Relaxed point defects in SiCGa3N3 (Pmn21)

Each is one defect in a periodic cell, named by the atoms that it adds and removes. Nearby atoms may have rearranged, and its site needn't be the most stable one. Unless it was free, the lattice is the bulk crystal's, which may come from another functional.

One interstitial N atom (C12Ga36N37Si12, charge +1), loosely relaxed in r2SCAN:
97
Lattice="0 0 -10.295 9.4362 0 -5.1475 0 -10.9287 0" pbc="T T T"
Ga 9.428 -5.013 -15.371
C 6.278 -10.588 -13.64
N 7.862 -7.748 -13.442
N 6.294 -4.964 -13.425
N 9.423 -4.959 -13.426
N 7.865 -2.138 -13.449
Si 7.916 -0.379 -13.156
Ga 6.285 -8.741 -12.873
Ga 4.715 -5.917 -12.812
Ga 7.86 -5.925 -12.803
Ga 6.295 -3.127 -12.814
Ga 9.423 -3.124 -12.818
C 8.264 -0.217 -11.331
C 4.588 -0.355 -11.051
C 1.545 -0.344 -11.081
N 3.123 -8.761 -10.883
N 6.273 -8.835 -10.867
N 1.559 -5.952 -10.874
N 4.698 -5.982 -10.872
N 7.856 -5.993 -10.858
N 3.125 -3.202 -10.87
N 6.247 -3.231 -10.863
N 9.412 -3.169 -10.858
N 7.371 -0.592 -10.469
Si 3.069 -10.477 -10.37
Ga 1.563 -7.775 -10.256
Ga 1.564 -2.194 -10.292
Ga 4.678 -2.213 -10.281
Si 5.996 -10.476 -10.239
Ga 4.692 -7.796 -10.241
Ga 7.861 -7.84 -10.241
Ga 6.264 -5.068 -10.229
Ga 3.131 -5.018 -10.237
Ga 7.809 -2.468 -10.096
C 0.065 -10.561 -8.574
C 3.142 -10.59 -8.488
C 6.206 -10.557 -8.399
N 7.856 -7.754 -8.308
N 1.579 -7.724 -8.313
N 4.709 -7.731 -8.304
N 3.141 -4.966 -8.298
N 6.282 -4.979 -8.288
N 9.43 -4.972 -8.298
N 1.566 -2.169 -8.298
N 4.708 -2.173 -8.287
N 7.85 -2.221 -8.199
Si 7.84 -0.446 -7.854
Ga 0.019 -8.724 -7.757
Si 1.599 -0.447 -7.815
Ga 3.143 -8.73 -7.729
Ga 6.272 -8.704 -7.692
Ga 1.569 -5.908 -7.674
Ga 4.703 -5.919 -7.659
Ga 7.861 -5.928 -7.664
Ga 3.132 -3.147 -7.663
Si 4.683 -0.459 -7.747
Ga 6.249 -3.168 -7.613
C 1.722 -0.351 -5.931
C 4.749 -0.345 -5.878
C 7.868 -0.31 -5.936
N 0.037 -8.761 -5.756
N 3.168 -8.753 -5.734
N 6.292 -8.74 -5.717
N 4.72 -5.953 -5.716
N 7.86 -5.956 -5.72
N 1.577 -5.945 -5.731
N 3.146 -3.193 -5.721
N 6.28 -3.192 -5.687
N 9.435 -3.193 -5.697
Si 3.22 -10.472 -5.21
Si 6.3 -10.466 -5.241
Si 0.267 -10.449 -5.228
Ga 7.861 -2.182 -5.186
Ga 1.607 -7.762 -5.107
Ga 4.725 -7.774 -5.085
Ga 7.868 -7.782 -5.099
Ga 0.001 -5.034 -5.092
Ga 3.151 -5.008 -5.086
Ga 6.291 -5.015 -5.071
Ga 1.588 -2.2 -5.143
Ga 4.711 -2.198 -5.123
C 0.018 -10.613 -3.38
C 3.151 -10.595 -3.335
N 1.574 -7.74 -3.171
N 1.572 -2.184 -3.158
N 4.718 -7.74 -3.143
N 3.143 -4.976 -3.147
N 4.714 -2.172 -3.134
Si 1.582 -0.464 -2.652
Ga 0.002 -8.736 -2.604
Ga 3.142 -8.735 -2.579
Si 4.706 -0.455 -2.638
Ga 1.569 -5.923 -2.52
Ga 0.023 -3.162 -2.477
Ga 3.144 -3.153 -2.514
N 0 -8.738 -0.622
Si 0.012 -10.459 -0.137

One interstitial N atom (C12Ga36N37Si12, charge +3), loosely relaxed in r2SCAN:
97
Lattice="0 0 -10.295 9.4362 0 -5.1475 0 -10.9287 0" pbc="T T T"
C 6.309 -10.59 -13.638
C 9.425 -10.581 -13.639
N 7.899 -7.72 -13.458
N 6.305 -4.963 -13.46
N 7.87 -2.175 -13.473
Ga 6.314 -8.677 -12.963
Si 7.89 -0.467 -12.993
Ga 4.739 -5.899 -12.817
Ga 7.878 -5.896 -12.826
Ga 9.435 -3.153 -12.826
Ga 6.305 -3.149 -12.823
C 1.602 -0.33 -11.052
C 7.924 -0.337 -11.095
C 4.749 -0.316 -11.029
N 3.172 -8.751 -10.868
N 6.323 -8.706 -10.933
N 1.589 -5.949 -10.888
N 4.74 -5.946 -10.876
N 7.882 -5.936 -10.885
N 3.159 -3.175 -10.878
N 6.304 -3.171 -10.874
Si 6.362 -10.415 -10.759
Si 3.148 -10.459 -10.362
Ga 4.733 -7.763 -10.274
Ga 7.907 -7.75 -10.278
Ga 3.157 -5.005 -10.265
Ga 6.31 -4.999 -10.252
Ga 1.586 -2.195 -10.298
Ga 4.727 -2.208 -10.309
Ga 7.879 -2.199 -10.325
Ga 1.599 -7.763 -10.248
Ga 0.024 -5.003 -10.249
N 6.839 -10.328 -8.698
C 3.047 -10.586 -8.476
C 5.765 -10.745 -8.371
N 1.588 -7.746 -8.309
N 4.731 -7.747 -8.318
N 7.931 -7.693 -8.323
N 0.013 -4.967 -8.313
N 3.137 -4.995 -8.325
N 6.307 -4.951 -8.307
N 1.563 -2.17 -8.305
N 4.669 -2.216 -8.296
N 7.875 -2.132 -8.318
Si 1.503 -0.459 -7.785
Ga 0.019 -8.722 -7.727
Ga 3.138 -8.722 -7.707
Ga 1.567 -5.93 -7.678
Ga 4.712 -5.874 -7.682
Ga 7.915 -5.842 -7.678
Ga 3.082 -3.217 -7.662
Ga 6.292 -3.133 -7.66
Si 8.208 -0.547 -7.699
Ga 6.346 -8.332 -7.576
Si 4.336 -0.635 -7.645
C 1.592 -0.331 -5.906
C 4.701 -0.345 -5.865
C 7.895 -0.32 -5.917
N 0.022 -8.751 -5.731
N 3.16 -8.75 -5.729
N 6.311 -8.742 -5.716
N 1.587 -5.952 -5.74
N 4.734 -5.952 -5.746
N 7.881 -5.947 -5.745
N 0.01 -3.171 -5.737
N 3.151 -3.19 -5.728
N 6.301 -3.178 -5.735
Si 0.05 -10.46 -5.231
Si 6.307 -10.474 -5.236
Si 3.133 -10.449 -5.19
Ga 1.582 -2.197 -5.151
Ga 7.878 -2.219 -5.155
Ga 1.588 -7.763 -5.1
Ga 4.699 -7.756 -5.083
Ga 7.927 -7.753 -5.083
Ga 0.023 -4.996 -5.119
Ga 3.153 -5.015 -5.094
Ga 6.307 -5.009 -5.103
Ga 4.726 -2.239 -5.122
C 0.122 -10.573 -3.338
C 3.189 -10.578 -3.318
N 1.607 -7.729 -3.162
N 4.728 -7.721 -3.16
N 0.041 -4.952 -3.178
N 3.171 -4.965 -3.159
N 1.603 -2.162 -3.161
N 4.733 -2.168 -3.146
Si 4.738 -0.458 -2.668
Ga 0.06 -8.706 -2.57
Ga 3.168 -8.712 -2.569
Si 1.66 -0.459 -2.632
Ga 1.605 -5.909 -2.529
Ga 0.054 -3.16 -2.531
Ga 3.16 -3.153 -2.523
N 0.029 -8.744 -0.592
N 0.015 -3.178 -0.597
Si 0.045 -10.448 -0.066

One interstitial N atom (C12Ga36N37Si12, charge -1), loosely relaxed in r2SCAN:
97
Lattice="0 0 -10.295 9.4362 0 -5.1475 0 -10.9287 0" pbc="T T T"
C 6.283 -10.605 -13.65
C 9.409 -10.601 -13.605
N 7.879 -7.735 -13.471
N 6.297 -4.972 -13.456
N 9.434 -4.99 -13.431
N 7.857 -2.181 -13.435
Ga 6.288 -8.717 -12.95
Ga 9.428 -8.75 -12.862
Si 7.843 -0.453 -12.926
Ga 4.729 -5.927 -12.827
Ga 7.861 -5.927 -12.812
Ga 9.417 -3.159 -12.798
Ga 6.294 -3.146 -12.805
C 1.573 -0.345 -11.053
C 4.693 -0.344 -11.101
N 6.277 -8.67 -11.003
C 7.823 -0.305 -11.033
N 3.152 -8.769 -10.882
N 9.426 -8.765 -10.864
N 1.584 -5.986 -10.871
N 7.867 -5.952 -10.873
N 4.718 -5.941 -10.888
N 3.154 -3.192 -10.887
N 6.296 -3.181 -10.862
N 9.426 -3.188 -10.864
Si 3.139 -10.496 -10.355
Si 9.412 -10.492 -10.353
Si 6.208 -10.37 -10.447
Ga 4.718 -7.771 -10.255
Ga 7.846 -7.787 -10.252
Ga 1.592 -2.201 -10.278
Ga 4.726 -2.183 -10.281
Ga 1.577 -7.813 -10.242
Ga 0.017 -5.038 -10.22
Ga 3.145 -5.007 -10.247
Ga 6.293 -5.004 -10.239
Ga 7.844 -2.164 -10.225
C 5.928 -10.199 -8.67
C 3.068 -10.641 -8.481
N 1.56 -7.766 -8.303
N 4.669 -7.666 -8.316
N 7.887 -7.709 -8.307
N 3.104 -4.971 -8.307
N 6.293 -4.964 -8.301
N 1.527 -2.185 -8.293
N 4.621 -2.234 -8.312
N 6.514 -0.596 -8.347
N 8.054 -2.395 -8.246
Ga 3.156 -8.771 -7.757
Si 1.534 -0.467 -7.783
Si 4.742 -0.461 -7.843
Ga 9.416 -8.772 -7.727
Ga 6.271 -8.611 -7.703
Ga 1.569 -5.952 -7.668
Ga 4.697 -5.87 -7.683
Ga 7.879 -5.897 -7.678
Ga 3.091 -3.156 -7.665
Ga 6.297 -3.097 -7.704
Si 8.045 -0.698 -7.699
C 7.916 -0.37 -5.867
C 1.553 -0.343 -5.899
C 4.727 -0.326 -5.941
N 3.144 -8.766 -5.753
N 6.304 -8.747 -5.722
N 1.577 -5.977 -5.726
N 4.721 -5.95 -5.739
N 7.873 -5.954 -5.733
N 3.138 -3.198 -5.72
N 6.301 -3.185 -5.746
Si 6.306 -10.494 -5.251
Si 3.147 -10.489 -5.243
Ga 4.726 -2.193 -5.185
Ga 1.572 -7.809 -5.101
Ga 4.705 -7.785 -5.127
Ga 7.881 -7.782 -5.109
Ga 0.008 -5.012 -5.095
Ga 3.144 -5.018 -5.095
Ga 6.295 -5.003 -5.112
Ga 1.565 -2.204 -5.141
Ga 7.882 -2.231 -5.129
C 3.152 -10.616 -3.356
C 0.008 -10.644 -3.319
N 1.579 -7.8 -3.157
N 4.699 -7.738 -3.192
N 0.064 -5.052 -3.158
N 3.153 -4.991 -3.153
N 4.736 -2.191 -3.184
N 1.618 -2.196 -3.149
Si 4.712 -0.471 -2.672
Ga 3.159 -8.767 -2.584
Si 1.599 -0.474 -2.642
Ga 1.608 -5.99 -2.52
Ga 0.136 -3.275 -2.475
Ga 3.182 -3.159 -2.529
N 0.002 -8.776 -0.586
N 0.039 -3.223 -0.539
Si 0.016 -10.491 -0.041

One interstitial N atom (C12Ga36N37Si12, charge -3), loosely relaxed in r2SCAN:
97
Lattice="0 0 -10.295 9.4362 0 -5.1475 0 -10.9287 0" pbc="T T T"
C 6.289 -10.619 -13.646
C 9.424 -10.622 -13.608
N 7.838 -7.747 -13.522
N 6.288 -4.973 -13.513
N 7.864 -2.182 -13.447
Ga 6.289 -8.736 -12.905
Ga 9.358 -8.732 -12.858
Ga 7.868 -5.928 -12.876
Si 7.856 -0.466 -12.929
Ga 6.287 -3.178 -12.821
Ga 9.431 -3.169 -12.832
N 6.291 -8.815 -10.964
N 4.644 -5.929 -10.986
N 7.935 -5.924 -10.986
C 4.713 -0.353 -11.05
C 7.865 -0.354 -11.049
C 1.571 -0.347 -11.049
N 3.183 -8.755 -10.871
N 9.396 -8.755 -10.871
N 1.552 -5.965 -10.901
N 3.137 -3.181 -10.891
N 6.288 -3.224 -10.886
Si 3.147 -10.468 -10.364
Si 6.29 -10.471 -10.386
Si 9.432 -10.468 -10.364
Ga 3.138 -5.016 -10.285
Ga 1.569 -2.206 -10.31
Ga 4.736 -2.214 -10.303
Ga 7.841 -2.215 -10.303
Ga 1.618 -7.788 -10.224
Ga 4.817 -7.718 -10.109
Ga 7.764 -7.716 -10.111
Ga 6.289 -5.124 -10.145
N 6.291 -6.828 -9.088
C 3.085 -10.624 -8.486
C 6.29 -10.537 -8.495
N 0.013 -4.97 -8.362
N 1.467 -7.744 -8.295
N 3.166 -4.984 -8.341
N 9.414 -4.983 -8.341
N 1.562 -2.204 -8.313
N 4.689 -2.084 -8.313
N 7.888 -2.085 -8.313
N 6.287 -4.635 -8.198
N 4.407 -7.89 -8.147
N 8.173 -7.89 -8.149
Ga 6.292 -8.564 -7.846
Ga 4.842 -5.98 -7.808
Ga 7.739 -5.98 -7.809
Si 1.558 -0.488 -7.788
Si 4.698 -0.376 -7.807
Si 7.882 -0.377 -7.806
Ga 1.591 -5.926 -7.701
Ga 3.177 -3.16 -7.707
Ga 9.402 -3.159 -7.708
Ga 2.944 -8.819 -7.65
Ga 6.288 -2.935 -7.609
C 1.571 -0.346 -5.903
C 4.706 -0.302 -5.912
C 7.871 -0.302 -5.911
N 6.288 -8.745 -5.773
N 1.59 -5.965 -5.754
N 4.733 -5.952 -5.794
N 7.844 -5.953 -5.795
N 3.155 -3.181 -5.757
N 9.423 -3.18 -5.756
N 3.078 -8.784 -5.672
N 0.006 -3.18 -5.742
N 6.289 -3.109 -5.674
Si 3.132 -10.483 -5.191
Si 6.289 -10.444 -5.241
Ga 4.7 -7.785 -5.187
Ga 7.876 -7.785 -5.185
Ga 3.169 -5.022 -5.155
Ga 6.289 -4.988 -5.176
Ga 9.408 -5.022 -5.158
Ga 1.573 -2.205 -5.163
Ga 1.524 -7.788 -5.077
Ga 0.006 -5.015 -5.137
Ga 4.704 -2.162 -5.143
Ga 7.873 -2.162 -5.139
C 0.058 -10.625 -3.339
C 3.153 -10.623 -3.312
N 4.741 -7.75 -3.228
N 3.13 -4.969 -3.213
N 1.58 -2.203 -3.167
N 4.712 -2.181 -3.155
N 1.675 -7.743 -3.149
Ga 3.22 -8.733 -2.564
Ga 1.553 -5.926 -2.552
Ga 4.71 -5.931 -2.582
Si 1.584 -0.489 -2.64
Si 4.723 -0.466 -2.635
Ga 0.199 -8.82 -2.504
Ga 3.147 -3.169 -2.538
N 0.063 -8.782 -0.525
Si 0.01 -10.482 -0.044

One interstitial N atom (C12Ga36N37Si12, charge +2, atomic moments summing to 0.7 μB), loosely relaxed in r2SCAN:
97
Lattice="0 0 -10.295 9.4362 0 -5.1475 0 -10.9287 0" pbc="T T T"
Ga 9.429 -5.018 -15.378
C 6.306 -10.602 -13.617
N 7.873 -2.179 -13.468
N 7.865 -7.749 -13.438
N 6.291 -4.973 -13.432
N 9.429 -4.971 -13.434
Si 7.942 -0.443 -13.224
Ga 6.292 -8.737 -12.87
Ga 4.712 -5.922 -12.818
Ga 7.86 -5.923 -12.807
Ga 6.287 -3.146 -12.823
C 8.262 -0.243 -11.333
C 1.553 -0.343 -11.073
C 4.613 -0.349 -11.037
N 3.127 -8.76 -10.876
N 6.281 -8.816 -10.856
N 1.561 -5.952 -10.876
N 4.692 -5.979 -10.878
N 7.855 -5.981 -10.863
N 3.123 -3.196 -10.871
N 6.231 -3.244 -10.872
N 9.417 -3.175 -10.869
N 7.289 -0.634 -10.659
Si 3.075 -10.471 -10.36
Ga 1.566 -7.77 -10.252
Ga 1.562 -2.198 -10.293
Ga 4.673 -2.216 -10.276
Si 5.982 -10.418 -10.203
Ga 4.683 -7.779 -10.236
Ga 7.859 -7.809 -10.229
Ga 6.254 -5.079 -10.231
Ga 3.128 -5.014 -10.24
Ga 7.801 -2.54 -10.112
C 0.069 -10.561 -8.563
C 3.15 -10.59 -8.477
C 6.24 -10.568 -8.396
N 1.582 -7.729 -8.311
N 4.714 -7.734 -8.299
N 7.856 -7.743 -8.299
N 3.144 -4.966 -8.301
N 6.284 -4.975 -8.293
N 9.431 -4.968 -8.304
N 1.57 -2.167 -8.297
N 4.709 -2.17 -8.287
N 7.849 -2.193 -8.236
Ga 0.019 -8.712 -7.754
Si 1.602 -0.448 -7.811
Si 7.854 -0.443 -7.798
Ga 3.145 -8.726 -7.722
Ga 6.28 -8.695 -7.683
Ga 1.575 -5.911 -7.677
Ga 4.705 -5.916 -7.657
Ga 7.862 -5.917 -7.661
Ga 3.135 -3.151 -7.662
Ga 0.004 -3.147 -7.68
Si 4.688 -0.464 -7.744
Ga 6.245 -3.168 -7.623
C 1.664 -0.342 -5.918
C 4.739 -0.341 -5.876
C 7.869 -0.322 -5.911
N 3.162 -8.756 -5.729
N 0.029 -8.735 -5.747
N 6.293 -8.747 -5.709
N 4.717 -5.956 -5.717
N 7.859 -5.956 -5.72
N 1.581 -5.941 -5.736
N 3.141 -3.184 -5.721
N 6.274 -3.196 -5.699
Si 3.203 -10.467 -5.202
Si 6.296 -10.465 -5.228
Si 0.257 -10.381 -5.18
Ga 7.86 -2.215 -5.198
Ga 4.724 -7.774 -5.082
Ga 7.867 -7.778 -5.093
Ga 1.618 -7.745 -5.098
Ga 0.007 -5.042 -5.094
Ga 3.153 -5.002 -5.087
Ga 6.288 -5.021 -5.077
Ga 1.582 -2.201 -5.137
Ga 4.709 -2.201 -5.124
C 0.007 -10.599 -3.355
C 3.156 -10.594 -3.327
N 1.577 -7.737 -3.165
N 1.57 -2.178 -3.158
N 4.724 -7.749 -3.141
N 3.144 -4.973 -3.15
N 4.717 -2.172 -3.133
Ga 0.001 -8.711 -2.588
Ga 3.144 -8.73 -2.573
Si 1.589 -0.464 -2.646
Si 4.715 -0.459 -2.632
Ga 1.572 -5.916 -2.519
Ga 0.026 -3.161 -2.488
Ga 3.144 -3.153 -2.515
N -0.001 -8.738 -0.611
N 0 -3.197 -0.563
Si 0.018 -10.451 -0.131

One interstitial N atom (C12Ga36N37Si12, charge -2, atomic moments summing to 0.8 μB), loosely relaxed in r2SCAN:
97
Lattice="0 0 -10.295 9.4362 0 -5.1475 0 -10.9287 0" pbc="T T T"
C 6.287 -10.618 -13.656
C 9.423 -10.616 -13.621
N 7.833 -7.742 -13.516
N 6.286 -4.972 -13.489
N 7.86 -2.181 -13.453
Ga 6.286 -8.744 -12.919
Ga 9.36 -8.736 -12.879
Ga 7.868 -5.922 -12.87
Si 7.854 -0.464 -12.939
Ga 4.721 -5.934 -12.839
Ga 6.287 -3.169 -12.815
Ga 9.429 -3.159 -12.832
C 4.712 -0.354 -11.055
C 7.865 -0.353 -11.057
C 1.569 -0.343 -11.056
N 6.293 -8.82 -10.977
N 7.932 -5.932 -10.969
N 3.173 -8.76 -10.879
N 9.414 -8.763 -10.89
N 1.564 -5.96 -10.897
N 4.689 -5.954 -10.919
N 3.14 -3.191 -10.885
N 6.29 -3.225 -10.878
Si 3.144 -10.473 -10.368
Si 6.29 -10.479 -10.394
Si 9.433 -10.475 -10.373
Ga 3.148 -5.02 -10.265
Ga 1.571 -2.204 -10.31
Ga 4.732 -2.215 -10.303
Ga 7.846 -2.213 -10.306
Ga 1.607 -7.785 -10.237
Ga 7.812 -7.753 -10.198
Ga 6.317 -5.114 -10.155
Ga 4.797 -7.773 -10.145
N 6.374 -6.956 -9.036
C 3.094 -10.607 -8.487
C 6.285 -10.535 -8.499
N 0.006 -4.964 -8.351
N 1.458 -7.734 -8.308
N 3.149 -4.967 -8.323
N 9.42 -4.967 -8.333
N 1.56 -2.191 -8.314
N 4.689 -2.097 -8.312
N 7.872 -2.103 -8.313
N 4.405 -7.823 -8.191
N 8.17 -7.826 -8.204
N 6.263 -4.709 -8.217
Ga 6.27 -8.59 -7.83
Ga 7.778 -5.942 -7.76
Si 1.558 -0.477 -7.794
Si 4.697 -0.386 -7.808
Si 7.872 -0.39 -7.809
Ga 2.949 -8.79 -7.673
Ga 4.783 -5.953 -7.741
Ga 1.577 -5.92 -7.695
Ga 3.161 -3.146 -7.692
Ga 9.409 -3.144 -7.701
Ga 6.276 -2.979 -7.625
C 1.571 -0.342 -5.908
C 4.707 -0.305 -5.916
C 7.866 -0.306 -5.918
N 6.285 -8.738 -5.78
N 4.73 -5.948 -5.764
N 7.847 -5.945 -5.777
N 9.425 -3.178 -5.753
N 3.093 -8.775 -5.693
N 1.59 -5.962 -5.747
N 0.006 -3.18 -5.742
N 3.151 -3.18 -5.744
N 6.288 -3.126 -5.689
Si 3.135 -10.479 -5.203
Si 6.287 -10.449 -5.248
Ga 4.701 -7.781 -5.162
Ga 7.87 -7.78 -5.173
Ga 1.571 -2.199 -5.161
Ga 1.537 -7.786 -5.085
Ga 0.013 -5.01 -5.13
Ga 3.163 -5.016 -5.13
Ga 6.287 -4.987 -5.144
Ga 9.421 -5.014 -5.144
Ga 4.707 -2.165 -5.144
Ga 7.869 -2.167 -5.147
C 0.041 -10.618 -3.344
C 3.151 -10.617 -3.322
N 1.665 -7.741 -3.155
N 4.736 -7.745 -3.21
N 3.143 -4.975 -3.184
N 1.579 -2.195 -3.166
N 4.714 -2.181 -3.156
Ga 3.211 -8.737 -2.57
Si 1.583 -0.481 -2.645
Si 4.72 -0.465 -2.642
Ga 0.183 -8.81 -2.528
Ga 1.557 -5.922 -2.547
Ga 3.147 -3.163 -2.533
N 0.045 -8.774 -0.554
Si 0.004 -10.48 -0.058

One interstitial C atom (C13Ga36N36Si12, charge +2), loosely relaxed in r2SCAN:
97
Lattice="0 0 -10.295 9.4362 0 -5.1475 0 -10.9287 0" pbc="T T T"
C 6.173 -10.59 -13.628
N 7.817 -7.704 -13.47
N 6.265 -4.974 -13.468
N 9.43 -4.952 -13.453
N 7.826 -2.156 -13.439
C 8.869 -10.377 -13.277
Ga 6.255 -8.726 -12.866
Ga 4.7 -5.929 -12.828
Ga 7.835 -5.868 -12.824
Ga 6.242 -3.18 -12.821
Ga 9.424 -3.125 -12.814
Si 7.519 -0.56 -12.782
Ga 9.402 -8.434 -12.739
C 1.636 -0.367 -11.14
C 4.727 -0.346 -11.062
C 7.822 -0.373 -10.977
N 3.148 -8.768 -10.883
N 6.289 -8.766 -10.879
N 1.571 -5.957 -10.882
N 4.718 -5.969 -10.889
N 7.862 -5.962 -10.887
N 3.151 -3.197 -10.891
N 6.286 -3.204 -10.884
N 9.432 -3.19 -10.885
N 9.431 -8.748 -10.841
Si 3.18 -10.485 -10.39
Si 6.266 -10.47 -10.331
Ga 1.585 -7.778 -10.271
Ga 4.715 -7.785 -10.25
Ga 0 -5.009 -10.25
Ga 3.151 -5.018 -10.265
Ga 1.586 -2.214 -10.331
Ga 4.718 -2.209 -10.304
Ga 7.854 -2.248 -10.264
Ga 7.828 -7.77 -10.224
Ga 6.281 -5.023 -10.246
C 0.492 -10.61 -8.778
C 3.257 -10.593 -8.495
C 6.318 -10.593 -8.464
N 1.573 -7.741 -8.316
N 4.721 -7.747 -8.31
N 7.852 -7.737 -8.298
N 3.157 -4.984 -8.324
N 6.292 -4.977 -8.307
N 9.434 -4.975 -8.311
N 1.594 -2.184 -8.324
N 4.736 -2.18 -8.313
N 7.867 -2.187 -8.292
Si 1.847 -0.546 -7.752
Si 4.787 -0.47 -7.785
Si 7.872 -0.468 -7.811
Ga 3.163 -8.73 -7.728
Ga 6.288 -8.732 -7.719
Ga 1.584 -5.887 -7.685
Ga 4.727 -5.929 -7.678
Ga 7.865 -5.912 -7.673
Ga 3.186 -3.182 -7.683
Ga 6.296 -3.161 -7.667
C 1.588 -0.337 -5.931
C 4.733 -0.343 -5.911
C 7.885 -0.326 -5.905
N 3.152 -8.758 -5.746
N 6.296 -8.763 -5.725
N 1.571 -5.962 -5.747
N 4.72 -5.963 -5.74
N 7.867 -5.957 -5.732
N 3.15 -3.195 -5.748
N 6.298 -3.183 -5.727
Si -0.001 -10.491 -5.231
Si 3.168 -10.47 -5.228
Si 6.288 -10.476 -5.221
Ga 1.575 -2.224 -5.168
Ga 4.718 -2.205 -5.155
Ga 7.865 -2.194 -5.156
Ga 1.604 -7.773 -5.09
Ga 4.723 -7.782 -5.103
Ga 7.863 -7.781 -5.127
Ga 0.001 -5.018 -5.104
Ga 3.149 -5.017 -5.108
Ga 6.288 -5.012 -5.113
C 3.124 -10.593 -3.358
C 0.007 -10.609 -3.347
N 1.581 -7.735 -3.165
N 4.702 -7.747 -3.164
N 3.138 -4.981 -3.169
N 1.57 -2.195 -3.19
N 4.695 -2.179 -3.164
Si 1.587 -0.483 -2.712
Ga 0.002 -8.71 -2.648
Ga 3.138 -8.738 -2.585
Si 4.64 -0.468 -2.649
Ga 1.569 -5.915 -2.53
Ga 0.003 -3.157 -2.527
Ga 3.136 -3.166 -2.539
N 0.015 -8.739 -0.634
N 0.002 -3.182 -0.577
Si 0.075 -10.464 -0.37

One interstitial C atom (C13Ga36N36Si12, charge +4), loosely relaxed in r2SCAN:
97
Lattice="0 0 -10.295 9.4362 0 -5.1475 0 -10.9287 0" pbc="T T T"
C 6.289 -10.612 -13.631
C 9.429 -10.591 -13.639
N 7.862 -7.738 -13.468
N 6.291 -4.959 -13.47
N 9.43 -4.951 -13.456
N 7.856 -2.174 -13.47
Ga 6.29 -8.756 -12.923
Ga 9.414 -8.744 -12.893
Ga 7.866 -5.904 -12.876
Si 7.859 -0.458 -12.95
Ga 6.288 -3.131 -12.836
Ga 9.428 -3.124 -12.833
C 1.573 -0.318 -11.069
C 4.713 -0.336 -11.07
C 7.865 -0.337 -11.07
N 3.14 -8.751 -10.879
N 6.29 -8.778 -10.917
N 1.567 -5.955 -10.888
N 4.702 -5.95 -10.927
N 7.881 -5.95 -10.928
N 3.139 -3.177 -10.896
N 6.289 -3.188 -10.863
Si 3.149 -10.483 -10.391
Si 6.289 -10.504 -10.406
Si 9.429 -10.484 -10.391
Ga 4.72 -7.787 -10.426
Ga 7.858 -7.787 -10.427
Ga 6.291 -5.019 -10.419
Ga 1.576 -7.767 -10.258
Ga 3.137 -4.991 -10.293
Ga 1.575 -2.183 -10.317
Ga 4.702 -2.194 -10.333
Ga 7.876 -2.195 -10.331
Ga 0.036 -4.976 -10.221
C 6.288 -10.682 -8.517
C 3.153 -10.605 -8.503
C 9.425 -10.605 -8.503
N 5.099 -7.523 -8.403
N 7.483 -7.522 -8.398
C 6.292 -6.835 -8.445
N 6.291 -5.455 -8.384
N 1.584 -7.727 -8.315
N 3.062 -4.925 -8.349
N 1.557 -2.154 -8.331
N 4.69 -2.2 -8.333
N 7.884 -2.198 -8.332
Si 1.544 -0.46 -7.798
Si 4.699 -0.476 -7.795
Si 7.879 -0.474 -7.795
Ga 2.948 -8.859 -7.662
Ga 1.521 -5.905 -7.67
Ga 3.093 -3.111 -7.676
Ga 6.287 -8.995 -7.614
Ga 6.287 -2.923 -7.619
Ga 4.471 -5.792 -7.546
Ga 8.109 -5.788 -7.545
C 1.569 -0.319 -5.921
C 4.717 -0.342 -5.919
C 7.861 -0.341 -5.919
N 0.002 -3.176 -5.751
N 6.287 -3.208 -5.763
N 0.002 -8.751 -5.731
N 3.146 -8.751 -5.747
N 6.288 -8.774 -5.719
N 9.431 -8.751 -5.749
N 1.577 -5.956 -5.742
N 4.694 -5.951 -5.7
N 7.885 -5.95 -5.701
N 3.136 -3.183 -5.747
Si 3.144 -10.496 -5.22
Si 6.289 -10.519 -5.196
Si 9.435 -10.495 -5.221
Ga 1.566 -2.183 -5.168
Ga 7.88 -2.202 -5.152
Ga 1.565 -7.767 -5.11
Ga 4.71 -7.792 -5.1
Ga 7.867 -7.793 -5.102
Ga 0.01 -4.99 -5.147
Ga 3.106 -4.977 -5.07
Ga 6.289 -5.01 -5.1
Ga 4.694 -2.202 -5.149
C 3.149 -10.59 -3.343
N 1.558 -7.726 -3.167
N 4.718 -7.738 -3.172
N 3.15 -4.952 -3.158
N 0.081 -4.924 -3.204
N 1.583 -2.156 -3.183
N 4.72 -2.173 -3.174
Si 1.598 -0.461 -2.651
Si 4.719 -0.458 -2.654
Ga 3.166 -8.742 -2.599
Ga 4.717 -5.904 -2.581
Ga 0.191 -8.856 -2.518
Ga 1.621 -5.904 -2.522
Ga 0.045 -3.109 -2.53
Ga 3.151 -3.125 -2.536
N 0.005 -3.181 -0.601
